Relaxed point defects in Ba3SiS5 (Pnma)

Each is one defect in a periodic cell, named by the atoms that it adds and removes. Nearby atoms may have rearranged, and its site needn't be the most stable one. Unless it was free, the lattice is the bulk crystal's, which may come from another functional.

Cl in place of one S atom (Ba24ClS39Si8, charge -1), relaxed in r2SCAN+rVV10:
72
Lattice="0 -9.4776 -8.5448 0 9.4776 -8.5448 11.941 0 -8.5448" pbc="T T T"
Ba 9.812 -0.202 -21.994
S 11.873 2.44 -21.509
S 8.673 2.365 -20.062
S 5.309 0.614 -19.769
S 8.823 -2.392 -19.745
Si 10.777 2.376 -19.718
S 11.369 -5.347 -18.884
S 11.289 0.598 -18.73
S 11.252 4.11 -18.636
Ba 11.671 7.102 -18.12
Ba 11.727 -2.351 -17.985
Ba 8.106 0.198 -17.77
Ba 8.13 4.534 -17.669
Ba 8.317 -4.885 -17.574
S 5.988 -2.339 -17.216
S 5.872 2.379 -16.934
Ba 3.769 -0.173 -16.45
Cl 11.085 -4.449 -15.851
S 9.094 -2.093 -15.773
S 9.281 7.096 -15.806
S 9.109 -7.318 -15.497
S 0.654 -0.63 -15.505
S 9.135 2.337 -15.522
Si 7.037 -2.269 -15.402
Si 7.191 7.113 -15.41
Si 1.161 -2.39 -14.47
S 6.625 -4.095 -14.418
S 3.135 2.444 -14.392
S 6.708 5.334 -14.403
S 6.418 -0.595 -14.306
S 3.253 -2.377 -14.099
Ba 6.262 -7.119 -13.788
Ba 6.249 2.381 -13.765
Ba 9.811 -0.211 -13.438
Ba 9.822 4.913 -13.437
Ba 9.635 -4.511 -13.275
S 11.886 2.274 -13.038
S 0.102 -2.372 -12.657
Ba 2.174 -4.976 -12.196
Ba 2.159 0.219 -12.185
Ba 2.203 4.615 -12.141
Ba 5.654 -2.381 -11.799
Ba 5.766 7.098 -11.818
S 8.694 2.389 -11.528
S 5.329 -5.366 -11.24
S 8.745 -2.33 -11.208
S 5.295 0.622 -11.208
Si 10.804 2.341 -11.241
S 5.321 4.131 -11.24
Si 4.791 -7.107 -10.196
S 11.286 0.603 -10.164
Si 4.816 2.394 -10.189
S 2.818 -2.384 -10.09
S 2.787 7.101 -10.081
S 2.698 -7.116 -9.849
S 2.716 2.388 -9.82
Ba 8.131 0.19 -9.194
S 6.068 -2.362 -8.646
S 5.938 2.419 -8.412
Ba 3.839 -0.163 -7.865
Ba 3.81 4.923 -7.885
Ba 3.805 -4.481 -7.798
Ba 0.264 -7.125 -7.622
Ba 0.283 2.302 -7.6
S 0.646 5.332 -6.958
S 0.775 -0.644 -6.926
Si 1.402 -2.606 -6.135
S 3.205 2.382 -5.852
S 6.706 -0.628 -5.808
S 3.489 -2.243 -5.453
S 0.144 -2.522 -4.295
Ba 2.153 0.062 -3.722

Cl in place of one S atom (Ba24ClS39Si8, charge -3), relaxed in r2SCAN+rVV10:
72
Lattice="0 -9.4776 -8.5448 0 9.4776 -8.5448 11.941 0 -8.5448" pbc="T T T"
Ba 9.813 -0.199 -22.007
S 11.876 2.411 -21.497
S 8.653 2.355 -20.081
S 8.766 -2.389 -19.783
S 5.29 0.611 -19.806
Si 10.761 2.36 -19.726
S 11.388 -5.254 -18.851
S 11.249 0.594 -18.732
S 11.182 4.141 -18.692
Ba 11.672 7.131 -18.203
Ba 8.099 0.179 -17.827
Ba 8.104 4.535 -17.652
Ba 8.308 -4.85 -17.602
Ba 11.929 -2.245 -17.633
S 5.971 -2.347 -17.224
S 5.885 2.347 -16.963
Ba 3.758 -0.17 -16.46
Cl 10.896 -4.462 -15.838
S 9.068 -2.019 -15.807
S 9.269 7.114 -15.825
S 9.123 -7.356 -15.501
S 0.62 -0.595 -15.531
S 9.105 2.374 -15.53
Si 7.028 -2.25 -15.412
Si 7.178 7.115 -15.417
Si 1.135 -2.336 -14.47
S 6.654 -4.087 -14.43
S 3.235 2.247 -14.356
S 6.74 5.316 -14.42
S 6.374 -0.601 -14.313
S 3.238 -2.361 -14.124
Ba 6.273 -7.122 -13.81
Ba 6.299 2.364 -13.75
Ba 9.954 -0.16 -13.526
Ba 9.832 4.957 -13.412
Ba 9.641 -4.507 -13.201
S 11.9 2.378 -13.016
S 0.11 -2.335 -12.636
Ba 2.178 -4.925 -12.174
Ba 2.19 0.192 -12.15
Ba 2.237 4.589 -12.134
Ba 5.667 -2.378 -11.807
Ba 5.696 7.081 -11.841
S 8.735 2.436 -11.506
S 5.359 -5.371 -11.255
S 8.753 -2.281 -11.214
S 5.358 0.617 -11.21
Si 10.849 2.418 -11.204
S 5.344 4.102 -11.196
Si 4.791 -7.112 -10.22
S 2.888 -2.38 -10.167
Si 4.83 2.351 -10.154
S 11.333 0.673 -10.136
S 2.769 7.117 -10.075
S 2.703 -7.106 -9.866
S 2.737 2.317 -9.789
Ba 8.139 0.209 -9.206
S 6.044 -2.365 -8.642
S 5.948 2.396 -8.383
Ba 3.789 4.918 -7.904
Ba 3.816 -4.574 -7.755
Ba 3.658 -0.284 -7.745
Ba 0.252 2.445 -7.64
Ba 0.352 -7.012 -7.534
S 0.613 5.41 -6.989
S 0.649 -0.276 -6.826
Si 1.457 -3.248 -6.192
S 6.676 -0.642 -5.798
S 3.239 2.478 -5.826
S 3.453 -2.449 -5.44
S 0.159 -2.646 -4.44
Ba 2.086 -0.018 -3.899

Cl in place of one S atom (Ba24ClS39Si8, charge -2, atomic moments summing to 0.3 μB), loosely relaxed in r2SCAN+rVV10:
72
Lattice="0 -9.4776 -8.5448 0 9.4776 -8.5448 11.941 0 -8.5448" pbc="T T T"
Ba 9.811 -0.206 -21.998
S 11.868 2.434 -21.505
S 8.665 2.362 -20.072
S 5.301 0.616 -19.78
S 8.816 -2.392 -19.741
Si 10.771 2.372 -19.719
S 11.374 -5.322 -18.877
S 11.276 0.596 -18.727
S 11.226 4.111 -18.638
Ba 11.664 7.106 -18.155
Ba 11.809 -2.326 -17.906
Ba 8.1 0.201 -17.783
Ba 8.11 4.531 -17.666
Ba 8.319 -4.876 -17.574
S 5.983 -2.338 -17.214
S 5.864 2.384 -16.945
Ba 3.765 -0.167 -16.449
Cl 11.038 -4.446 -15.849
S 9.091 -2.062 -15.789
S 9.268 7.092 -15.818
S 9.113 -7.331 -15.499
S 0.633 -0.632 -15.516
S 9.125 2.344 -15.525
Si 7.042 -2.263 -15.403
Si 7.179 7.106 -15.41
Si 1.147 -2.387 -14.475
S 6.652 -4.097 -14.426
S 3.16 2.347 -14.387
S 6.711 5.331 -14.391
S 6.412 -0.599 -14.301
S 3.244 -2.382 -14.123
Ba 6.259 -7.126 -13.807
Ba 6.248 2.378 -13.77
Ba 9.849 -0.209 -13.445
Ba 9.816 4.919 -13.429
Ba 9.656 -4.503 -13.245
S 11.88 2.292 -13.027
S 0.096 -2.37 -12.656
Ba 2.172 -4.968 -12.203
Ba 2.172 0.209 -12.181
Ba 2.218 4.657 -12.192
Ba 5.647 -2.386 -11.806
Ba 5.748 7.098 -11.817
S 8.698 2.402 -11.519
S 5.335 -5.377 -11.271
S 8.73 -2.32 -11.2
S 5.31 0.621 -11.211
Si 10.808 2.359 -11.225
S 5.326 4.124 -11.231
Si 4.784 -7.102 -10.205
S 2.851 -2.379 -10.183
Si 4.809 2.382 -10.183
S 11.283 0.624 -10.14
S 2.779 7.119 -10.062
S 2.691 -7.115 -9.863
S 2.712 2.374 -9.826
Ba 8.12 0.193 -9.193
S 6.042 -2.381 -8.638
S 5.933 2.409 -8.408
Ba 3.79 4.922 -7.915
Ba 3.767 -0.219 -7.839
Ba 3.708 -4.471 -7.748
Ba 0.282 -7.1 -7.593
Ba 0.277 2.303 -7.599
S 0.627 5.339 -6.97
S 0.726 -0.585 -6.838
Si 1.437 -2.691 -6.213
S 3.203 2.403 -5.857
S 6.704 -0.633 -5.806
S 3.486 -2.262 -5.431
S 0.14 -2.533 -4.327
Ba 2.13 0.029 -3.765

Cl in place of one S atom (Ba24ClS39Si8, atomic moments summing to 0.5 μB), loosely relaxed in r2SCAN+rVV10:
72
Lattice="0 -9.4776 -8.5448 0 9.4776 -8.5448 11.941 0 -8.5448" pbc="T T T"
Ba 9.782 -0.192 -22.012
S 11.867 2.392 -21.518
S 8.673 2.356 -20.076
S 8.791 -2.375 -19.783
S 5.306 0.617 -19.745
Si 10.774 2.369 -19.723
S 11.265 -5.378 -18.76
S 11.285 0.61 -18.695
S 11.273 4.122 -18.679
Ba 11.627 -2.375 -18.065
Ba 11.666 7.094 -18.072
Ba 8.149 -4.935 -17.728
Ba 8.123 0.193 -17.727
Ba 8.134 4.549 -17.735
S 6.021 -2.364 -17.218
S 5.884 2.396 -16.931
Ba 3.8 -0.178 -16.431
S 9.194 -2.349 -15.799
S 9.25 7.094 -15.813
S 9.115 -7.164 -15.534
S 0.667 -0.637 -15.501
S 9.142 2.357 -15.535
Si 7.107 -2.36 -15.422
Si 7.156 7.105 -15.425
Si 1.168 -2.388 -14.463
S 6.602 -4.128 -14.402
S 6.594 -0.612 -14.378
S 3.128 2.454 -14.379
S 6.647 5.349 -14.393
S 3.261 -2.37 -14.081
Ba 6.236 -7.122 -13.774
Ba 6.233 2.372 -13.781
Ba 9.712 -4.576 -13.453
Ba 9.788 -0.218 -13.477
Ba 9.785 4.908 -13.471
S 11.87 2.327 -12.999
S 0.072 -2.376 -12.672
Ba 2.154 -4.942 -12.159
Ba 2.142 0.198 -12.167
Ba 2.178 4.584 -12.116
Ba 5.683 -2.377 -11.834
Ba 5.744 7.114 -11.819
S 8.656 2.346 -11.561
S 8.763 -2.381 -11.264
S 5.309 -5.354 -11.232
S 5.277 0.611 -11.233
Si 10.756 2.34 -11.22
S 5.318 4.128 -11.225
Si 4.795 -7.096 -10.183
S 11.251 0.572 -10.193
Si 4.799 2.375 -10.196
S 2.76 -2.402 -10.061
S 2.792 7.112 -10.074
S 2.7 -7.093 -9.813
S 2.702 2.382 -9.824
Ba 8.123 0.169 -9.204
S 6.039 -2.379 -8.665
S 5.903 2.364 -8.408
Ba 3.815 -0.165 -7.897
Ba 3.81 4.916 -7.869
Ba 3.76 -4.515 -7.826
Ba 0.225 -7.207 -7.653
Ba 0.269 2.362 -7.594
Cl 0.026 -4.356 -7.111
S 0.687 -0.61 -6.98
S 0.662 5.338 -6.951
Si 1.348 -2.309 -5.927
S 6.676 -0.614 -5.848
S 3.178 2.369 -5.829
S 3.432 -2.229 -5.456
S 0.125 -2.432 -4.198
Ba 2.177 0.181 -3.601

Cl in place of one S atom (Ba24ClS39Si8, charge +1), loosely relaxed in r2SCAN+rVV10:
72
Lattice="0 -9.4776 -8.5448 0 9.4776 -8.5448 11.941 0 -8.5448" pbc="T T T"
Ba 9.798 -0.207 -22.052
S 11.88 2.365 -21.542
S 8.708 2.366 -20.081
S 8.761 -2.353 -19.824
S 5.367 0.587 -19.663
Si 10.805 2.367 -19.745
S 11.232 -5.336 -18.706
S 11.283 0.613 -18.702
S 11.284 4.12 -18.702
Ba 11.615 -2.334 -18.051
Ba 11.614 7.067 -18.051
Ba 8.106 -4.914 -17.752
Ba 8.113 0.227 -17.738
Ba 8.113 4.505 -17.736
S 6.06 -2.291 -17.266
Cl 5.929 2.366 -16.77
Ba 3.852 -0.038 -16.541
S 9.239 -2.34 -15.827
S 9.241 7.073 -15.826
S 9.198 -7.112 -15.589
S 0.639 -0.626 -15.587
Si 7.143 -2.334 -15.462
S 9.138 2.367 -15.512
Si 7.144 7.069 -15.463
S 6.628 -4.119 -14.48
Si 1.19 -2.336 -14.513
S 6.641 -0.597 -14.401
S 3.168 2.366 -14.395
S 6.639 5.331 -14.404
S 3.276 -2.273 -14.126
Ba 6.595 -7.11 -13.821
Ba 6.234 2.367 -13.713
Ba 9.8 -4.536 -13.507
Ba 9.765 -0.197 -13.459
Ba 9.764 4.931 -13.461
S 11.876 2.369 -12.983
S 0.055 -2.3 -12.726
Ba 2.172 0.209 -12.169
Ba 2.171 4.523 -12.17
Ba 1.989 -4.712 -12.066
Ba 5.702 -2.388 -11.911
Ba 5.702 7.122 -11.912
S 8.668 2.366 -11.544
Si 4.287 -7.111 -11.347
S 8.762 -2.392 -11.279
Si 10.771 2.367 -11.194
S 5.368 -5.333 -11.117
S 5.283 0.604 -11.132
S 5.284 4.129 -11.132
S 11.233 0.59 -10.164
S 2.777 -2.353 -10.105
Si 4.76 2.367 -10.11
S 2.777 7.086 -10.105
S 2.642 -7.111 -9.985
S 2.672 2.367 -9.717
Ba 8.106 0.17 -9.205
S 6.062 -2.452 -8.723
S 5.792 2.367 -8.279
Ba 3.853 -4.707 -7.996
Ba 3.845 -0.337 -7.945
Ba 3.843 5.07 -7.947
Ba 0.292 -7.111 -7.64
Ba 0.127 2.365 -7.628
S 0.637 -4.119 -7.042
S 0.764 -0.57 -6.914
S 0.76 5.302 -6.914
Si 1.19 -2.41 -5.968
S 6.626 -0.624 -5.937
S 3.277 -2.475 -5.582
S 3.543 2.369 -4.852
S 0.056 -2.444 -4.18
Ba 1.991 -0.031 -3.524

Cl in place of one S atom (Ba24ClS39Si8, charge +1), relaxed in HSE06:
72
Lattice="0 -9.4776 -8.5448 0 9.4776 -8.5448 11.941 0 -8.5448" pbc="T T T"
Ba 9.796 -0.216 -22.047
S 11.881 2.365 -21.526
S 8.71 2.366 -20.079
S 8.768 -2.353 -19.814
S 5.371 0.591 -19.676
Si 10.8 2.366 -19.738
S 11.235 -5.345 -18.699
S 11.279 0.62 -18.69
S 11.281 4.112 -18.691
Ba 11.62 -2.332 -18.056
Ba 11.62 7.066 -18.057
Ba 8.116 -4.915 -17.752
Ba 8.117 0.221 -17.74
Ba 8.117 4.511 -17.738
S 6.062 -2.284 -17.258
Cl 5.929 2.365 -16.773
Ba 3.84 -0.034 -16.552
S 9.233 -2.338 -15.825
S 9.233 7.072 -15.823
S 9.198 -7.112 -15.573
S 0.639 -0.633 -15.6
Si 7.145 -2.333 -15.46
S 9.133 2.367 -15.52
Si 7.145 7.068 -15.46
S 6.63 -4.108 -14.473
Si 1.186 -2.333 -14.516
S 6.639 -0.605 -14.392
S 3.168 2.367 -14.412
S 6.637 5.339 -14.394
S 3.265 -2.271 -14.132
Ba 6.609 -7.109 -13.818
Ba 6.233 2.366 -13.729
Ba 9.797 -4.527 -13.502
Ba 9.751 -0.198 -13.454
Ba 9.753 4.931 -13.455
S 11.872 2.368 -12.979
S 0.056 -2.3 -12.733
Ba 2.183 0.206 -12.168
Ba 2.182 4.526 -12.167
Ba 1.991 -4.71 -12.057
Ba 5.711 -2.388 -11.902
Ba 5.711 7.122 -11.902
S 8.677 2.366 -11.542
Si 4.29 -7.111 -11.336
S 8.768 -2.392 -11.27
Si 10.772 2.366 -11.193
S 5.373 -5.337 -11.129
S 5.288 0.616 -11.141
S 5.288 4.117 -11.141
S 11.235 0.598 -10.157
S 2.774 -2.36 -10.112
Si 4.763 2.366 -10.11
S 2.774 7.094 -10.112
S 2.646 -7.111 -9.988
S 2.682 2.367 -9.719
Ba 8.117 0.171 -9.206
S 6.064 -2.459 -8.715
S 5.796 2.367 -8.285
Ba 3.843 -4.71 -8.008
Ba 3.846 -0.365 -7.97
Ba 3.845 5.098 -7.971
Ba 0.279 -7.112 -7.627
Ba 0.095 2.365 -7.63
S 0.638 -4.11 -7.056
S 0.763 -0.579 -6.923
S 0.759 5.312 -6.923
Si 1.187 -2.411 -5.971
S 6.627 -0.635 -5.928
S 3.266 -2.477 -5.587
S 3.539 2.367 -4.829
S 0.057 -2.443 -4.188
Ba 1.993 -0.034 -3.514

Cl in place of one S atom (Ba24ClS39Si8, atomic moments summing to 0.5 μB), relaxed in HSE06:
72
Lattice="0 -9.4776 -8.5448 0 9.4776 -8.5448 11.941 0 -8.5448" pbc="T T T"
Ba 9.757 -0.185 -21.997
S 11.861 2.366 -21.487
S 8.677 2.367 -20.047
S 8.767 -2.356 -19.801
Si 10.771 2.366 -19.693
S 5.365 0.579 -19.607
S 11.253 -5.353 -18.681
S 11.281 0.619 -18.659
S 11.282 4.114 -18.66
Ba 11.679 -2.368 -18.08
Ba 11.679 7.102 -18.08
Ba 8.138 -4.918 -17.753
Ba 8.158 0.199 -17.685
Ba 8.158 4.534 -17.685
S 6.048 -2.364 -17.222
Cl 5.96 2.364 -16.759
Ba 3.83 -0.101 -16.523
S 9.231 -2.389 -15.798
S 9.233 7.12 -15.797
S 0.665 -0.611 -15.556
S 9.11 -7.11 -15.51
S 9.205 2.368 -15.51
Si 7.141 -2.374 -15.434
Si 7.142 7.108 -15.434
Si 1.176 -2.344 -14.505
S 6.617 -4.119 -14.395
S 6.654 -0.617 -14.402
S 3.186 2.367 -14.377
S 6.653 5.35 -14.404
S 3.264 -2.334 -14.143
Ba 6.266 -7.112 -13.81
Ba 6.265 2.366 -13.743
Ba 9.757 -4.559 -13.454
Ba 9.779 -0.195 -13.464
Ba 9.78 4.928 -13.464
S 11.885 2.366 -12.947
S 0.074 -2.341 -12.714
Ba 2.137 -4.886 -12.223
Ba 2.188 0.189 -12.191
Ba 2.187 4.544 -12.191
Ba 5.7 -2.371 -11.864
Ba 5.699 7.105 -11.864
S 8.686 2.366 -11.538
S 8.767 -2.39 -11.255
S 5.315 0.611 -11.225
Si 10.775 2.366 -11.167
S 5.316 4.121 -11.224
S 5.368 -5.323 -11.057
Si 4.304 -7.11 -10.977
Si 4.806 2.366 -10.198
S 2.8 -2.38 -10.141
S 11.254 0.609 -10.136
S 2.799 7.112 -10.141
S 2.6 -7.109 -9.751
S 2.717 2.367 -9.848
Ba 8.14 0.173 -9.207
S 6.049 -2.377 -8.678
S 5.909 2.366 -8.417
Ba 3.832 -4.644 -7.978
Ba 3.8 -0.209 -7.92
Ba 3.802 4.942 -7.919
Ba 0.211 -7.111 -7.563
Ba 0.298 2.365 -7.577
S 0.664 -4.134 -7.01
S 0.672 -0.631 -6.967
S 0.672 5.364 -6.966
Si 1.176 -2.401 -5.96
S 3.192 2.368 -5.882
S 6.62 -0.626 -5.849
S 3.264 -2.411 -5.599
S 0.073 -2.402 -4.17
Ba 2.139 0.141 -3.679

Cl in place of one S atom (Ba24ClS39Si8, charge -1), relaxed in HSE06:
72
Lattice="0 -9.4776 -8.5448 0 9.4776 -8.5448 11.941 0 -8.5448" pbc="T T T"
Ba 9.748 -0.167 -21.997
S 11.861 2.366 -21.493
S 8.674 2.368 -20.053
S 8.775 -2.359 -19.797
Si 10.765 2.366 -19.701
S 5.397 0.57 -19.473
S 11.241 -5.35 -18.684
S 11.276 0.614 -18.675
S 11.277 4.118 -18.676
Ba 11.683 -2.377 -18.089
Ba 11.682 7.111 -18.091
Ba 8.135 -4.929 -17.743
Ba 8.137 0.2 -17.681
Ba 8.138 4.531 -17.677
S 6.055 -2.397 -17.204
Cl 5.993 2.363 -16.695
Ba 3.854 -0.069 -16.559
S 9.231 -2.406 -15.789
S 9.232 7.136 -15.787
S 0.679 -0.61 -15.552
S 9.108 -7.11 -15.512
S 9.214 2.367 -15.493
Si 7.141 -2.396 -15.415
Si 7.141 7.129 -15.415
Si 1.176 -2.354 -14.508
S 6.623 -4.142 -14.374
S 6.662 -0.637 -14.384
S 6.661 5.368 -14.387
S 3.208 2.367 -14.323
S 3.264 -2.363 -14.155
Ba 6.107 -7.113 -13.737
Ba 6.28 2.365 -13.723
Ba 9.75 -4.577 -13.456
Ba 9.792 -0.201 -13.465
Ba 9.793 4.933 -13.463
S 11.892 2.367 -12.947
S 0.074 -2.343 -12.72
Ba 2.199 -4.954 -12.228
Ba 2.201 0.18 -12.22
Ba 2.2 4.552 -12.221
Ba 5.697 -2.415 -11.841
Ba 5.695 7.149 -11.841
S 8.691 2.365 -11.541
S 8.775 -2.386 -11.251
S 5.334 0.601 -11.221
Si 10.78 2.367 -11.168
S 5.335 4.131 -11.22
Si 4.216 -7.107 -11.104
S 5.403 -5.312 -10.921
S 2.793 -2.368 -10.157
Si 4.814 2.366 -10.212
S 2.792 7.098 -10.156
S 11.244 0.607 -10.138
S 2.717 2.367 -9.912
S 2.618 -7.108 -9.625
Ba 8.139 0.182 -9.198
S 6.057 -2.344 -8.66
S 5.905 2.365 -8.42
Ba 3.858 -4.674 -8.012
Ba 3.773 -0.202 -7.959
Ba 3.776 4.934 -7.958
Ba 0.234 -7.111 -7.578
Ba 0.298 2.366 -7.607
S 0.678 -4.135 -7.005
S 0.643 -0.639 -6.985
S 0.645 5.372 -6.985
S 3.104 2.366 -6.12
Si 1.176 -2.39 -5.963
S 6.627 -0.603 -5.828
S 3.264 -2.38 -5.609
S 0.073 -2.399 -4.175
Ba 2.204 0.212 -3.685

K in place of one Ba atom (Ba23KS40Si8, charge -1), relaxed in r2SCAN+rVV10:
72
Lattice="0 -9.4776 -8.5448 0 9.4776 -8.5448 11.941 0 -8.5448" pbc="T T T"
Ba 9.806 -0.138 -22.073
S 11.872 2.367 -21.524
S 8.702 2.367 -20.075
S 8.765 -2.344 -19.804
S 5.32 0.616 -19.793
Si 10.807 2.368 -19.718
S 11.271 -5.334 -18.714
S 11.301 0.614 -18.668
S 11.299 4.124 -18.671
Ba 11.68 -2.382 -18.045
Ba 11.679 7.122 -18.045
Ba 8.15 0.186 -17.751
Ba 8.146 4.55 -17.753
Ba 8.14 -4.933 -17.73
S 6.032 -2.331 -17.22
S 5.904 2.366 -16.963
Ba 3.765 -0.128 -16.412
S 9.235 -2.369 -15.809
S 9.233 7.103 -15.812
S 9.07 -7.112 -15.518
S 0.668 -0.576 -15.496
S 9.157 2.37 -15.531
Si 7.138 -2.358 -15.433
Si 7.137 7.097 -15.434
Si 1.163 -2.336 -14.483
S 6.625 -4.119 -14.415
S 6.648 -0.612 -14.379
S 6.643 5.349 -14.384
S 3.254 2.368 -14.309
S 3.265 -2.362 -14.102
Ba 6.261 -7.109 -13.793
Ba 6.287 2.371 -13.772
Ba 9.807 -4.607 -13.526
Ba 9.796 -0.199 -13.44
Ba 9.792 4.939 -13.443
S 11.875 2.377 -12.97
S 0.076 -2.352 -12.68
Ba 2.161 -4.919 -12.165
Ba 2.165 0.198 -12.187
Ba 2.166 4.537 -12.185
Ba 5.696 -2.378 -11.849
Ba 5.696 7.113 -11.848
S 8.679 2.374 -11.534
S 8.762 -2.401 -11.262
S 5.326 -5.357 -11.246
S 5.317 0.605 -11.219
Si 10.784 2.373 -11.167
S 5.317 4.132 -11.214
Si 4.799 -7.109 -10.213
S 11.269 0.592 -10.183
Si 4.8 2.367 -10.2
S 2.802 -2.376 -10.105
S 2.802 7.115 -10.102
S 2.712 -7.106 -9.834
S 2.704 2.367 -9.837
Ba 8.143 0.189 -9.189
S 6.03 -2.403 -8.675
S 5.895 2.364 -8.409
Ba 3.766 -4.613 -7.863
Ba 3.805 -0.197 -7.897
Ba 3.812 4.935 -7.899
K 0.243 -7.11 -7.638
Ba 0.284 2.368 -7.577
S 0.668 -4.163 -6.951
S 0.668 5.366 -6.956
S 0.666 -0.627 -6.948
Si 1.163 -2.404 -5.936
S 6.623 -0.623 -5.867
S 3.18 2.372 -5.843
S 3.265 -2.378 -5.555
S 0.075 -2.394 -4.133
Ba 2.159 0.184 -3.626

K in place of one Ba atom (Ba23KS40Si8, charge +1), relaxed in r2SCAN+rVV10:
72
Lattice="0 -9.4776 -8.5448 0 9.4776 -8.5448 11.941 0 -8.5448" pbc="T T T"
Ba 9.88 -0.351 -21.928
S 11.798 2.332 -21.613
S 8.667 2.344 -20.219
S 8.77 -2.402 -19.847
S 5.263 0.628 -19.754
Si 10.76 2.336 -19.797
S 11.254 0.57 -18.747
S 11.268 4.077 -18.732
S 10.893 -5.699 -17.954
Ba 11.679 -2.448 -18.001
Ba 11.705 7.054 -18.021
Ba 7.855 -4.724 -17.949
Ba 8.128 0.206 -17.776
Ba 8.139 4.544 -17.815
S 5.979 -2.261 -17.219
S 5.914 2.375 -16.934
S 9.76 -6.56 -16.421
Ba 3.764 -0.138 -16.39
S 9.218 -2.316 -15.859
S 9.252 7.084 -15.861
S 9.175 2.351 -15.536
Si 7.166 7.125 -15.455
Si 7.133 -2.348 -15.45
S 0.619 -0.657 -15.397
S 6.693 -4.176 -14.493
Si 1.167 -2.428 -14.445
S 6.628 -0.624 -14.368
S 6.608 5.403 -14.389
S 3.292 2.348 -14.249
S 3.278 -2.389 -14.107
Ba 6.277 2.377 -13.772
Ba 6.05 -7.108 -13.728
Ba 9.736 4.886 -13.592
Ba 9.855 -4.496 -13.542
Ba 9.79 -0.167 -13.477
S 11.869 2.7 -12.652
S 0.104 -2.544 -12.618
Ba 2.342 -4.867 -12.177
Ba 2.157 0.17 -12.17
Ba 2.13 4.518 -12.194
Ba 5.7 -2.38 -11.883
Ba 5.637 7.161 -11.891
S 8.618 2.375 -11.539
S 8.753 -2.4 -11.308
S 5.383 -5.345 -11.205
S 5.321 0.6 -11.207
S 5.25 4.135 -11.226
Si 10.655 2.296 -11.003
Si 4.799 -7.084 -10.167
S 11.214 0.478 -10.195
Si 4.816 2.357 -10.178
S 2.798 -2.387 -10.074
S 2.791 7.129 -10.105
S 2.712 -7.031 -9.816
S 2.718 2.349 -9.808
Ba 8.111 0.099 -9.316
S 6.04 -2.369 -8.685
S 5.924 2.362 -8.376
Ba 3.794 -0.197 -7.906
Ba 3.782 4.95 -7.943
Ba 3.816 -4.557 -7.823
Ba 0.275 2.346 -7.599
K 0.748 -7.224 -7.441
S 0.68 5.306 -6.965
S 0.705 -4.158 -6.892
S 0.632 -0.616 -6.945
Si 1.172 -2.371 -5.908
S 6.784 -0.527 -5.916
S 3.098 2.356 -5.823
S 3.268 -2.313 -5.531
S 0.075 -2.346 -4.112
Ba 2.09 0.228 -3.565

K in place of one Ba atom (Ba23KS40Si8, charge +3), loosely relaxed in r2SCAN+rVV10:
72
Lattice="0 -9.4776 -8.5448 0 9.4776 -8.5448 11.941 0 -8.5448" pbc="T T T"
S 11.677 2.385 -21.688
Ba 9.684 -0.285 -21.564
S 8.612 2.444 -20.149
Si 10.723 2.417 -19.816
S 8.7 -2.388 -19.719
S 5.332 0.673 -19.732
S 11.233 0.658 -18.757
S 11.286 4.141 -18.77
S 11.189 -5.32 -18.583
Ba 11.792 7.08 -18.28
Ba 11.704 -2.345 -17.974
Ba 8.059 -4.738 -17.883
Ba 8.14 4.567 -17.761
Ba 8.11 0.26 -17.676
S 6.022 -2.318 -17.204
S 5.911 2.449 -16.921
Ba 3.858 -0.077 -16.501
S 10.281 8.666 -16.098
S 9.25 -2.324 -15.813
S 9.15 2.435 -15.514
S 9.264 6.915 -15.502
Si 7.159 -2.335 -15.434
S 0.348 -0.586 -15.392
Si 7.03 7.246 -15.378
S 6.73 -4.14 -14.429
Si 1.019 -2.47 -14.416
S 6.625 -0.597 -14.387
S 6.74 5.438 -14.411
S 3.189 2.278 -14.339
S 3.078 -2.16 -14.2
Ba 6.238 2.386 -13.772
Ba 5.985 -7.001 -13.673
Ba 9.806 -0.087 -13.526
Ba 9.841 -4.33 -13.348
Ba 9.8 4.788 -13.294
S 11.888 2.393 -12.891
S 0.019 -2.45 -12.603
Ba 2.163 4.531 -12.284
Ba 2.149 -4.908 -12.051
Ba 2.118 0.27 -12.082
Ba 5.63 -2.339 -11.915
Ba 5.63 7.181 -11.828
S 8.678 2.392 -11.528
S 5.357 4.178 -11.251
S 5.296 -5.261 -11.163
S 8.748 -2.332 -11.234
S 5.294 0.655 -11.204
Si 10.787 2.391 -11.087
Si 4.803 -7.043 -10.164
Si 4.868 2.444 -10.176
S 2.826 -2.312 -10.12
S 2.844 7.172 -10.13
S 11.27 0.666 -10.034
S 2.717 -7.076 -9.808
S 2.77 2.476 -9.794
Ba 8.016 0.146 -9.544
S 6.093 -2.291 -8.675
S 6.002 2.432 -8.372
Ba 3.777 -4.527 -7.904
Ba 3.79 -0.102 -7.929
Ba 3.771 5.007 -7.913
K 0.504 -7.015 -7.627
Ba 0.261 2.399 -7.617
S 0.502 5.407 -7.052
S 0.712 -0.547 -7.007
S 0.705 -4.102 -6.901
Si 1.227 -2.304 -5.976
S 6.763 -0.424 -5.875
S 3.09 2.504 -5.845
S 3.325 -2.294 -5.584
S 0.125 -2.222 -4.183
Ba 2.189 0.255 -3.625
